Relaxed structures: P63/mmc Hf2S(10-12) on P21/c ZrO2(11-1)

2 cells of Hf2S(10-12) on 2 of ZrO2(11-1), with [1-210] along [101]; the film is strained by +1.6% and −0.5% in the plane and −0.3% along its normal. The learned potential PET-MAD placed the film on the substrate, for up to three pairs of terminations. DFT then relaxed up to 6 Å on each side of the interface, with the rest of the substrate held and the rest of the film rigid, and the same atoms of each slab alone.

The interface (40 Hf, 96 O, 20 S and 48 Zr atoms), relaxed in r2SCAN+rVV10:
204
Lattice="6.7735 0 0 -0.2732 13.1328 0 0 0 44.8" pbc="T T F"
O 4.405 2.139 6.942
O 0.881 8.705 6.942
O 1.409 1.271 7.389
O 4.66 7.837 7.389
O 6.147 4.508 7.477
O 2.624 11.074 7.477
Zr 6.158 2.23 7.833
Zr 2.635 8.797 7.833
O 6.006 0.114 7.87
O 2.483 6.681 7.87
O 3.123 4.295 8.09
Zr 4.511 5.889 8.109
O 6.373 10.862 8.09
Zr 0.987 12.456 8.109
Zr 3.013 2.236 8.373
Zr 1.161 5.181 8.388
Zr 6.263 8.803 8.373
Zr 4.411 11.747 8.388
O 3.235 0.074 8.904
O 6.485 6.64 8.904
O 1.008 3.197 9.087
O 4.258 9.763 9.087
O 4.978 2.363 9.439
O 1.455 8.929 9.439
O 4.263 6.176 10.077
O 0.74 12.743 10.077
O 1.466 5.456 10.469
O 4.716 12.023 10.469
O 2.77 2.034 10.664
O 6.02 8.6 10.664
Zr 6.24 6.392 11.008
Zr 2.717 12.959 11.008
Zr 1.247 3.399 11.245
O 6.053 4.342 11.157
Zr 4.497 9.965 11.245
O 2.53 10.908 11.157
Zr 4.729 2.778 11.431
Zr 1.206 9.344 11.431
O 6.696 1.851 11.56
O 3.173 8.418 11.56
Zr 2.964 6.395 11.702
Zr 6.215 12.961 11.702
O 3.222 4.189 12.025
O 6.472 10.755 12.025
O 4.497 0.752 12.207
O 0.974 7.318 12.207
O 4.926 6.53 12.585
O 1.403 13.096 12.585
O 1.028 3.821 13.269
O 4.278 10.387 13.269
O 4.98 3.032 13.647
O 1.457 9.599 13.647
O 2.736 6.17 13.837
O 5.986 12.737 13.837
Zr 2.99 3.955 14.168
Zr 6.24 10.522 14.168
O 2.789 1.919 14.324
O 6.039 8.486 14.324
Zr 4.752 1.017 14.431
Zr 1.229 7.583 14.431
Zr 1.475 0.35 14.59
Zr 4.726 6.917 14.59
O -0.085 6.014 14.697
O 3.165 12.581 14.697
Zr 6.487 3.979 14.853
Zr 2.964 10.545 14.853
O -0.032 1.763 15.184
O 3.218 8.33 15.184
O 4.497 4.901 15.374
O 0.974 11.468 15.374
O 1.676 4.113 15.752
O 4.926 10.679 15.752
O 4.551 1.404 16.436
O 1.028 7.971 16.436
O 1.73 0.616 16.814
O 4.98 7.182 16.814
O 6.259 3.754 17.004
O 2.736 10.32 17.004
Zr 6.514 1.538 17.335
Zr 2.99 8.105 17.335
O 2.789 6.069 17.491
O 6.039 12.636 17.491
Zr 4.752 5.167 17.598
Zr 1.229 11.733 17.598
Zr 1.475 4.5 17.756
Zr 4.726 11.067 17.756
O 3.438 3.598 17.864
O -0.085 10.164 17.864
Zr 3.237 1.562 18.02
Zr 6.487 8.128 18.02
O -0.032 5.913 18.351
O 3.218 12.479 18.351
O 1.247 2.485 18.541
O 4.497 9.051 18.541
O 5.2 1.696 18.919
O 1.676 8.263 18.919
O 4.551 5.554 19.603
O 1.028 12.12 19.603
O 1.65 4.738 19.999
O 4.994 11.241 19.971
O 3.022 1.335 20.132
O 6.248 7.941 20.184
Zr 2.955 12.251 20.545
Zr 6.48 5.721 20.565
Zr 1.545 2.704 20.677
O 0.16 1.201 20.792
Zr 4.751 9.345 20.84
O 2.787 10.237 20.796
Zr 5.01 1.975 20.913
Zr 1.447 8.694 20.936
O 3.382 7.791 21.023
Zr 3.211 5.775 21.167
Zr 6.494 12.316 21.192
O 6.44 3.676 21.348
O 3.517 3.511 21.446
O 4.818 0.027 21.51
O -0.055 10.096 21.625
O 1.201 6.697 21.698
O 5.153 6.07 22.067
O 1.608 12.636 22.051
O 1.638 2.222 22.706
O 4.618 9.585 22.941
O 5.05 1.966 23.107
O 2.985 5.418 23.208
O 1.627 8.979 23.24
O 6.337 12.113 23.381
Zr 3.313 3.106 23.493
Zr -0.015 3.035 23.675
O 3.264 11.911 23.723
Zr 6.488 9.949 23.78
O 0.157 5.276 23.949
Zr 1.589 6.924 23.925
Zr 4.915 6.254 24.134
Zr 1.456 12.922 24.228
O 6.348 7.893 24.539
Zr 3.186 10.002 24.523
Zr 4.774 13.054 24.476
O 3.522 7.806 24.649
O 4.851 4.109 24.673
O 0.134 1.257 24.847
O 3.285 1.277 24.857
O 1.855 3.67 24.873
O 1.268 10.936 25.083
O 5.047 10.819 25.253
Hf 0.143 4.616 25.957
Hf 3.331 4.36 26.14
Hf 3.046 7.199 26.632
Hf -0.006 7.358 26.605
Hf 3.355 1.037 27.024
Hf 0.031 1.079 26.99
Hf 1.435 11.645 27.214
S 3.164 9.659 27.321
Hf 4.849 11.648 27.255
S 5.12 3.087 27.4
S 1.63 3.069 27.538
S 6.56 9.675 27.494
Hf 4.971 5.664 28.43
Hf 1.58 5.58 28.587
Hf 1.505 8.608 29.116
Hf 4.88 8.615 29.093
Hf 1.64 2.406 29.948
Hf 5.034 2.396 29.877
S 1.444 11.064 29.933
S 4.82 11.064 29.935
Hf 3.1 13.03 30.005
Hf 6.492 13.026 30.023
S 3.335 4.429 30.062
S 6.643 4.424 30.055
Hf 3.243 6.924 30.984
Hf 6.616 6.925 30.982
Hf 3.157 9.902 31.662
Hf 6.544 9.902 31.662
Hf 3.29 3.77 32.525
Hf 6.677 3.77 32.525
S 1.558 5.783 32.611
S 4.945 5.783 32.611
S 3.104 12.351 32.619
S 6.491 12.351 32.619
Hf 1.647 1.227 32.7
Hf 5.034 1.227 32.7
Hf 1.514 8.235 33.577
Hf 4.901 8.235 33.577
Hf 1.436 11.194 34.334
Hf 4.823 11.194 34.334
Hf 1.56 5.06 35.106
Hf 4.947 5.06 35.106
S 1.61 0.539 35.193
S 4.997 0.539 35.193
S 3.229 7.083 35.191
S 6.616 7.083 35.191
Hf 3.289 2.5 35.316
Hf 6.676 2.5 35.316
Hf -0.179 9.496 36.284
Hf 3.208 9.496 36.284
Hf 3.022 12.601 36.772
Hf 6.409 12.601 36.772
Hf 3.246 6.312 37.638
Hf 6.632 6.312 37.638
Hf 1.579 3.756 37.792
Hf 4.965 3.756 37.792
S 1.535 8.296 37.849
S 4.921 8.296 37.849
S 3.283 1.839 37.902
S 6.669 1.839 37.902

The strained slab of P63/mmc Hf2S(10-12) alone (40 Hf and 20 S atoms), relaxed in r2SCAN+rVV10:
60
Lattice="6.7735 0 0 -0.2732 13.1328 0 0 0 25.6" pbc="T T F"
Hf 0.004 4.264 6.798
Hf 3.26 4.262 6.794
Hf -0.015 7.136 7.483
Hf 3.096 7.142 7.473
S 3.167 9.677 8.095
S 6.542 9.673 8.094
Hf 3.349 1.165 8.237
Hf 6.733 1.164 8.235
S 5.024 3.149 8.31
S 1.638 3.115 8.361
Hf 1.419 11.711 8.453
Hf 4.81 11.715 8.46
Hf 4.969 5.552 9.279
Hf 1.585 5.484 9.376
Hf 1.5 8.566 9.841
Hf 4.884 8.576 9.85
Hf 1.632 2.396 10.815
Hf 5.019 2.39 10.791
S 3.317 4.4 10.949
S 1.437 10.966 10.894
S 4.824 10.969 10.898
S 6.66 4.4 10.95
Hf 3.097 12.967 10.997
Hf 6.487 12.966 10.996
Hf 3.238 6.878 11.827
Hf 6.626 6.877 11.822
Hf 3.157 9.827 12.553
Hf 6.544 9.827 12.553
Hf 3.29 3.695 13.417
Hf 6.677 3.695 13.417
S 1.558 5.708 13.503
S 4.945 5.708 13.503
S 3.104 12.275 13.511
S 6.49 12.275 13.511
Hf 1.647 1.151 13.591
Hf 5.034 1.151 13.591
Hf 1.514 8.16 14.469
Hf 4.901 8.16 14.469
Hf 1.436 11.119 15.226
Hf 4.822 11.119 15.226
Hf 1.56 4.984 15.998
Hf 4.947 4.984 15.998
S 1.61 0.463 16.085
S 4.997 0.463 16.085
S 3.228 7.007 16.083
S 6.615 7.007 16.083
Hf 3.289 2.424 16.207
Hf 6.676 2.424 16.207
Hf -0.179 9.42 17.175
Hf 3.207 9.42 17.175
Hf 3.022 12.525 17.663
Hf 6.409 12.525 17.663
Hf 3.245 6.237 18.529
Hf 6.632 6.237 18.529
Hf 1.578 3.68 18.684
Hf 4.965 3.68 18.684
S 1.534 8.22 18.74
S 4.921 8.22 18.74
S 3.282 1.763 18.793
S 6.669 1.763 18.793

The interface (40 Hf, 96 O, 20 S and 48 Zr atoms), relaxed in r2SCAN+rVV10:
204
Lattice="6.7735 0 0 -0.2732 13.1328 0 0 0 44.8" pbc="T T F"
O 4.405 2.139 6.852
O 0.881 8.705 6.852
O 1.409 1.271 7.299
O 4.66 7.837 7.299
O 6.147 4.508 7.387
O 2.624 11.074 7.387
Zr 6.158 2.23 7.743
Zr 2.635 8.797 7.743
O 6.006 0.114 7.78
O 2.483 6.681 7.78
O 3.123 4.295 8
Zr 4.511 5.889 8.019
O 6.373 10.862 8
Zr 0.987 12.456 8.019
Zr 3.013 2.236 8.283
Zr 1.161 5.181 8.298
Zr 6.263 8.803 8.283
Zr 4.411 11.747 8.298
O 3.235 0.074 8.813
O 6.485 6.64 8.813
O 1.008 3.197 8.997
O 4.258 9.763 8.997
O 4.978 2.363 9.349
O 1.455 8.929 9.349
O 4.263 6.176 9.987
O 0.74 12.743 9.987
O 1.466 5.456 10.379
O 4.716 12.023 10.379
O 2.77 2.034 10.574
O 6.02 8.6 10.574
Zr 6.24 6.392 10.918
Zr 2.717 12.959 10.918
O 6.053 4.342 11.067
O 2.53 10.908 11.067
Zr 1.247 3.399 11.155
Zr 4.497 9.965 11.155
Zr 4.729 2.778 11.341
Zr 1.206 9.344 11.341
O 6.696 1.851 11.47
O 3.173 8.418 11.47
Zr 2.964 6.395 11.612
Zr 6.215 12.961 11.612
O 3.222 4.189 11.935
O 6.472 10.755 11.935
O 4.497 0.752 12.117
O 0.974 7.318 12.117
O 4.926 6.53 12.495
O 1.403 13.096 12.495
O 1.028 3.821 13.179
O 4.278 10.387 13.179
O 4.98 3.032 13.557
O 1.457 9.599 13.557
O 2.736 6.17 13.747
O 5.986 12.737 13.747
Zr 2.99 3.955 14.078
Zr 6.24 10.522 14.078
O 2.789 1.919 14.234
O 6.039 8.486 14.234
Zr 4.752 1.017 14.341
Zr 1.229 7.583 14.341
Zr 1.475 0.35 14.5
Zr 4.726 6.917 14.5
O -0.085 6.014 14.607
O 3.165 12.581 14.607
Zr 6.487 3.979 14.763
Zr 2.964 10.545 14.763
O -0.032 1.763 15.094
O 3.218 8.33 15.094
O 4.497 4.901 15.284
O 0.974 11.468 15.284
O 1.676 4.113 15.662
O 4.926 10.679 15.662
O 4.551 1.404 16.346
O 1.028 7.971 16.346
O 1.73 0.616 16.724
O 4.98 7.182 16.724
O 6.259 3.754 16.914
O 2.736 10.32 16.914
Zr 6.514 1.538 17.245
Zr 2.99 8.105 17.245
O 2.789 6.069 17.401
O 6.039 12.636 17.401
Zr 4.752 5.167 17.508
Zr 1.229 11.733 17.508
Zr 1.475 4.5 17.666
Zr 4.726 11.067 17.666
O 3.438 3.598 17.774
O -0.085 10.164 17.774
Zr 3.237 1.562 17.93
Zr 6.487 8.128 17.93
O -0.032 5.913 18.261
O 3.218 12.479 18.261
O 1.247 2.485 18.451
O 4.497 9.051 18.451
O 5.2 1.696 18.829
O 1.676 8.263 18.829
O 4.551 5.554 19.513
O 1.028 12.12 19.513
O 1.709 4.783 19.9
O 4.975 11.306 19.89
O 3.005 1.345 20.074
O 6.262 7.899 20.07
Zr 6.495 5.701 20.426
Zr 2.995 12.252 20.41
O 6.295 3.676 20.62
Zr 1.478 2.754 20.67
Zr 4.765 9.293 20.687
O 2.812 10.233 20.728
Zr 4.983 2.081 20.818
Zr 1.472 8.632 20.841
O 0.166 1.187 20.89
O 3.402 7.735 20.851
Zr 3.211 5.734 21.109
Zr 6.494 12.277 21.081
O 3.475 3.508 21.413
O -0.017 10.058 21.42
O 4.782 0.054 21.584
O 1.214 6.647 21.668
O 5.176 5.997 22.026
O 1.668 12.571 21.968
O 1.307 3.077 22.694
O 4.697 9.271 22.732
O 5.157 2.259 22.974
O 1.651 8.811 23.078
O 2.952 5.452 23.235
O 6.314 11.913 23.198
Zr 3.196 3.239 23.521
Zr 6.525 9.78 23.609
Zr 5.114 0.259 23.783
O 3.473 11.811 23.826
Zr 4.969 6.151 24.047
Zr 1.542 6.859 23.962
Zr 1.509 12.683 23.969
O 3.136 1.171 24.07
O 0.18 5.321 24.066
Zr 6.583 3.287 24.183
O 0.298 1.022 24.314
Zr 3.264 9.789 24.257
O 4.695 4.188 24.538
O 6.383 7.757 24.542
O 3.493 7.57 24.659
O 1.361 10.767 24.841
O 5.22 10.244 25.073
O 1.896 3.014 25.498
Hf 3.507 1.642 26.213
Hf 0.149 1.548 26.375
S 1.58 5.963 26.732
Hf -0.126 7.831 26.748
Hf 3.268 7.846 26.803
S 5.006 5.891 26.886
S 3.244 12.361 26.95
Hf 4.878 10.328 27.04
Hf 1.626 10.35 26.958
S -0.162 12.261 26.992
Hf 1.808 3.573 27.632
Hf 5.176 3.408 27.873
Hf 1.819 0.325 28.585
Hf 5.186 0.313 28.622
Hf 1.672 6.549 29.366
Hf 5.062 6.546 29.396
S 0.063 4.535 29.478
S 3.394 4.535 29.478
S 1.599 11.028 29.533
Hf -0.063 9.05 29.601
Hf 3.307 9.05 29.625
S 4.981 11.028 29.586
Hf 0.101 2.073 30.385
Hf 3.472 2.082 30.412
Hf -0.109 12.215 31.186
Hf 3.26 12.22 31.184
Hf 0.028 5.213 32.019
Hf 3.415 5.213 32.019
S 1.76 3.2 32.105
S 5.146 3.2 32.105
S -0.059 9.765 32.113
S 3.328 9.765 32.113
Hf 1.671 7.756 32.194
Hf 5.058 7.756 32.194
Hf 1.812 0.755 33.061
Hf 5.199 0.755 33.061
Hf 1.621 10.913 33.813
Hf 5.007 10.913 33.813
Hf 1.76 3.916 34.592
Hf 5.147 3.916 34.592
S 0.095 1.921 34.685
S 3.482 1.921 34.685
S 1.675 8.441 34.698
S 5.062 8.441 34.698
Hf 0.017 6.451 34.81
Hf 3.404 6.451 34.81
Hf -0.11 12.648 35.696
Hf 3.277 12.648 35.696
Hf -0.037 9.543 36.373
Hf 3.35 9.543 36.373
Hf 0.078 2.713 37.117
Hf 3.465 2.713 37.117
Hf 1.734 5.237 37.287
Hf 5.12 5.237 37.287
S 1.817 0.683 37.424
S 5.204 0.683 37.424
S 0.027 7.117 37.388
S 3.414 7.117 37.388
Hf 1.633 11.341 37.982
Hf 5.02 11.341 37.982

The strained slab of P63/mmc Hf2S(10-12) alone (40 Hf and 20 S atoms), relaxed in r2SCAN+rVV10:
60
Lattice="6.7735 0 0 -0.2732 13.1328 0 0 0 25.6" pbc="T T F"
Hf 0.078 1.661 6.86
Hf 3.451 1.661 6.86
S -0.121 12.311 7.435
S 3.266 12.312 7.435
S 1.662 5.849 7.507
S 5.049 5.847 7.508
Hf -0.043 7.755 7.59
Hf 3.344 7.755 7.59
Hf 1.618 10.287 7.786
Hf 5.005 10.287 7.786
Hf 1.733 3.389 8.511
Hf 5.12 3.384 8.51
Hf 1.808 0.302 9.196
Hf 5.195 0.302 9.195
Hf 1.676 6.518 10.076
Hf 5.063 6.518 10.076
S 0.016 4.512 10.199
S 3.404 4.512 10.199
S 1.604 11.036 10.224
S 4.991 11.036 10.224
Hf -0.058 9.04 10.332
Hf 3.329 9.04 10.332
Hf 0.073 2.041 11.089
Hf 3.46 2.041 11.09
Hf -0.115 12.213 11.855
Hf 3.272 12.213 11.855
Hf 0.02 5.209 12.711
Hf 3.407 5.209 12.711
S 1.752 3.197 12.797
S 5.139 3.197 12.797
S -0.067 9.762 12.805
S 3.32 9.762 12.805
Hf 1.663 7.753 12.886
Hf 5.05 7.753 12.886
Hf 1.804 0.752 13.753
Hf 5.191 0.752 13.753
Hf 1.613 10.909 14.505
Hf 5 10.909 14.505
Hf 1.752 3.912 15.284
Hf 5.139 3.912 15.284
S 0.087 1.918 15.377
S 3.474 1.918 15.377
S 1.668 8.438 15.39
S 5.054 8.438 15.39
Hf 0.01 6.447 15.502
Hf 3.396 6.447 15.502
Hf -0.118 12.645 16.388
Hf 3.269 12.645 16.388
Hf -0.045 9.539 17.065
Hf 3.342 9.539 17.065
Hf 0.07 2.709 17.809
Hf 3.457 2.709 17.809
Hf 1.726 5.233 17.979
Hf 5.113 5.233 17.979
S 1.809 0.679 18.116
S 5.196 0.679 18.116
S 0.02 7.114 18.08
S 3.406 7.114 18.08
Hf 1.625 11.337 18.674
Hf 5.012 11.337 18.674

The interface (40 Hf, 96 O, 20 S and 48 Zr atoms), relaxed in r2SCAN+rVV10:
204
Lattice="6.7735 0 0 -0.2732 13.1328 0 0 0 44.8" pbc="T T F"
O 4.405 2.139 6.632
O 0.881 8.705 6.632
O 1.409 1.271 7.08
O 4.66 7.837 7.08
O 6.147 4.508 7.168
O 2.624 11.074 7.168
Zr 6.158 2.23 7.523
Zr 2.635 8.797 7.523
O 6.006 0.114 7.56
O 2.483 6.681 7.56
O 3.123 4.295 7.781
Zr 4.511 5.889 7.799
O 6.373 10.862 7.781
Zr 0.987 12.456 7.799
Zr 3.013 2.236 8.063
Zr 1.161 5.181 8.078
Zr 6.263 8.803 8.063
Zr 4.411 11.747 8.078
O 3.235 0.074 8.594
O 6.485 6.64 8.594
O 1.008 3.197 8.777
O 4.258 9.763 8.777
O 4.978 2.363 9.129
O 1.455 8.929 9.129
O 4.263 6.176 9.768
O 0.74 12.743 9.768
O 1.466 5.456 10.16
O 4.716 12.023 10.16
O 2.77 2.034 10.354
O 6.02 8.6 10.354
Zr 6.24 6.392 10.699
Zr 2.717 12.959 10.699
O 6.053 4.342 10.848
O 2.53 10.908 10.848
Zr 1.247 3.399 10.935
Zr 4.497 9.965 10.935
Zr 4.729 2.778 11.122
Zr 1.206 9.344 11.122
O 6.696 1.851 11.251
O 3.173 8.418 11.251
Zr 2.964 6.395 11.393
Zr 6.215 12.961 11.393
O 3.222 4.189 11.715
O 6.472 10.755 11.715
O 4.497 0.752 11.898
O 0.974 7.318 11.898
O 4.926 6.53 12.275
O 1.403 13.096 12.275
O 1.028 3.821 12.96
O 4.278 10.387 12.96
O 4.98 3.032 13.338
O 1.457 9.599 13.338
O 2.736 6.17 13.528
O 5.986 12.737 13.528
Zr 2.99 3.955 13.859
Zr 6.24 10.522 13.859
O 2.789 1.919 14.014
O 6.039 8.486 14.014
Zr 4.752 1.017 14.122
Zr 1.229 7.583 14.122
Zr 1.475 0.35 14.28
Zr 4.726 6.917 14.28
O -0.085 6.014 14.388
O 3.165 12.581 14.388
Zr 6.487 3.979 14.543
Zr 2.964 10.545 14.543
O -0.032 1.763 14.875
O 3.218 8.33 14.875
O 4.497 4.901 15.065
O 0.974 11.468 15.065
O 1.676 4.113 15.442
O 4.926 10.679 15.442
O 4.551 1.404 16.127
O 1.028 7.971 16.127
O 1.73 0.616 16.504
O 4.98 7.182 16.504
O 6.259 3.754 16.694
O 2.736 10.32 16.694
Zr 6.514 1.538 17.026
Zr 2.99 8.105 17.026
O 2.789 6.069 17.181
O 6.039 12.636 17.181
Zr 4.752 5.167 17.289
Zr 1.229 11.733 17.289
Zr 1.475 4.5 17.447
Zr 4.726 11.067 17.447
O 3.438 3.598 17.555
O -0.085 10.164 17.555
Zr 3.237 1.562 17.71
Zr 6.487 8.128 17.71
O -0.032 5.913 18.041
O 3.218 12.479 18.041
O 1.247 2.485 18.232
O 4.497 9.051 18.232
O 5.2 1.696 18.609
O 1.676 8.263 18.609
O 4.551 5.554 19.294
O 1.028 12.12 19.294
O 1.709 4.766 19.669
O 4.95 11.343 19.674
O 3.011 1.331 19.875
O 6.254 7.884 19.852
Zr 6.485 5.672 20.201
Zr 2.991 12.276 20.204
O 6.297 3.662 20.402
Zr 4.751 9.302 20.43
Zr 1.491 2.758 20.493
O 2.804 10.225 20.482
Zr 1.466 8.626 20.574
O 0.17 1.186 20.71
Zr 4.976 2.084 20.66
O 3.403 7.735 20.671
Zr 3.217 5.685 20.894
Zr 6.484 12.292 20.859
O -0.02 10.086 21.097
O 3.464 3.498 21.207
O 1.229 6.594 21.429
O 4.772 0.052 21.477
O 5.137 5.959 21.785
O 1.717 12.474 21.796
O 1.335 3.083 22.508
O 4.699 9.463 22.485
O 1.519 8.782 22.726
O 5.136 2.407 22.823
O 6.276 11.964 22.937
O 2.967 5.357 23.07
Zr -0.197 9.839 23.262
Zr 3.192 3.162 23.45
O 3.171 1.09 23.614
Zr 1.415 6.808 23.623
Zr 5.129 0.259 23.698
O 0.043 5.246 23.709
Zr 4.87 6.094 23.809
Zr 3.113 9.747 23.803
Zr 1.375 12.935 23.76
O 0.219 1.157 23.922
O 6.238 7.75 24.017
Zr 6.66 3.225 24.122
O 3.331 7.616 24.191
O 1.452 10.937 24.217
O 4.071 11.522 24.273
O 4.676 4.113 24.733
O 1.823 3.273 25.138
O 6.145 10.069 25.257
Hf 6.344 8.195 26.169
S 6.213 12.785 26.244
S 1.292 6.259 26.255
Hf 2.964 8.206 26.331
Hf 4.516 10.821 26.346
S 2.667 12.819 26.301
S 4.704 6.331 26.439
Hf 1.136 10.701 26.37
Hf 4.935 3.781 26.877
Hf 1.332 3.729 27.035
Hf 4.763 0.844 27.758
Hf 1.338 0.731 27.993
S 3.012 4.867 28.773
S 6.393 4.851 28.78
Hf 1.274 6.887 28.796
Hf 4.665 6.898 28.869
S 1.158 11.434 28.898
S 4.542 11.491 28.851
Hf 6.274 9.439 28.978
Hf 2.906 9.451 29.027
Hf 3.059 2.468 29.719
Hf 6.411 2.445 29.777
Hf 2.851 12.61 30.514
Hf 6.202 12.599 30.516
Hf 2.983 5.594 31.383
Hf 6.37 5.594 31.383
S 1.328 3.581 31.469
S 4.715 3.581 31.469
S 2.896 10.146 31.477
S 6.283 10.146 31.477
Hf 1.239 8.137 31.558
Hf 4.626 8.137 31.558
Hf 1.381 1.136 32.424
Hf 4.768 1.136 32.424
Hf 1.188 11.304 33.168
Hf 4.575 11.304 33.168
Hf 1.33 4.286 33.97
Hf 4.717 4.286 33.97
S 1.249 8.817 34.042
S 4.636 8.817 34.042
S 3.05 2.288 34.06
S 6.437 2.288 34.06
Hf 2.973 6.829 34.175
Hf 6.36 6.829 34.175
Hf 2.842 13.028 35.077
Hf 6.229 13.028 35.077
Hf 2.925 9.944 35.684
Hf 6.312 9.944 35.684
Hf 3.034 3.056 36.506
Hf 6.421 3.056 36.506
Hf 1.305 5.564 36.655
Hf 4.692 5.564 36.655
S 2.98 7.546 36.739
S 6.366 7.546 36.739
S 1.382 1.041 36.82
S 4.769 1.041 36.82
Hf 1.198 11.658 37.392
Hf 4.585 11.658 37.392
Hf 1.277 8.876 38.171
Hf 4.663 8.876 38.171

The strained slab of P63/mmc Hf2S(10-12) alone (40 Hf and 20 S atoms), relaxed in r2SCAN+rVV10:
60
Lattice="6.7735 0 0 -0.2732 13.1328 0 0 0 25.6" pbc="T T F"
S 1.195 6.154 6.761
S 4.582 6.154 6.761
S 2.841 12.623 6.772
S 6.228 12.623 6.772
Hf 2.881 8.081 6.917
Hf 6.267 8.081 6.917
Hf 1.167 10.653 7.066
Hf 4.554 10.653 7.066
Hf 1.221 3.826 7.921
Hf 4.607 3.826 7.921
Hf 1.388 0.697 8.409
Hf 4.775 0.697 8.409
Hf 1.207 6.824 9.36
Hf 4.594 6.824 9.36
S 2.918 4.834 9.513
S 6.305 4.834 9.513
S 1.153 11.42 9.51
S 4.54 11.42 9.51
Hf 2.874 9.392 9.624
Hf 6.261 9.392 9.624
Hf 3.011 2.388 10.4
Hf 6.397 2.388 10.4
Hf 2.825 12.559 11.138
Hf 6.211 12.559 11.138
Hf 2.952 5.563 12.005
Hf 6.339 5.563 12.005
S 1.298 3.55 12.091
S 4.684 3.55 12.091
S 2.865 10.115 12.099
S 6.252 10.115 12.099
Hf 1.209 8.106 12.18
Hf 4.596 8.106 12.18
Hf 1.35 1.105 13.047
Hf 4.737 1.105 13.047
Hf 1.158 11.273 13.791
Hf 4.545 11.273 13.791
Hf 1.299 4.255 14.593
Hf 4.686 4.255 14.593
S 3.02 2.257 14.682
S 6.407 2.257 14.682
S 1.218 8.786 14.665
S 4.605 8.786 14.665
Hf 2.942 6.798 14.798
Hf 6.329 6.798 14.798
Hf 2.812 12.997 15.699
Hf 6.199 12.997 15.699
Hf 2.895 9.913 16.306
Hf 6.282 9.913 16.306
Hf 3.003 3.025 17.129
Hf 6.39 3.025 17.129
Hf 1.275 5.533 17.277
Hf 4.661 5.533 17.277
S 1.352 1.01 17.443
S 4.739 1.01 17.443
S 2.949 7.515 17.361
S 6.336 7.515 17.361
Hf 1.168 11.627 18.015
Hf 4.555 11.627 18.015
Hf 1.246 8.845 18.794
Hf 4.633 8.845 18.794
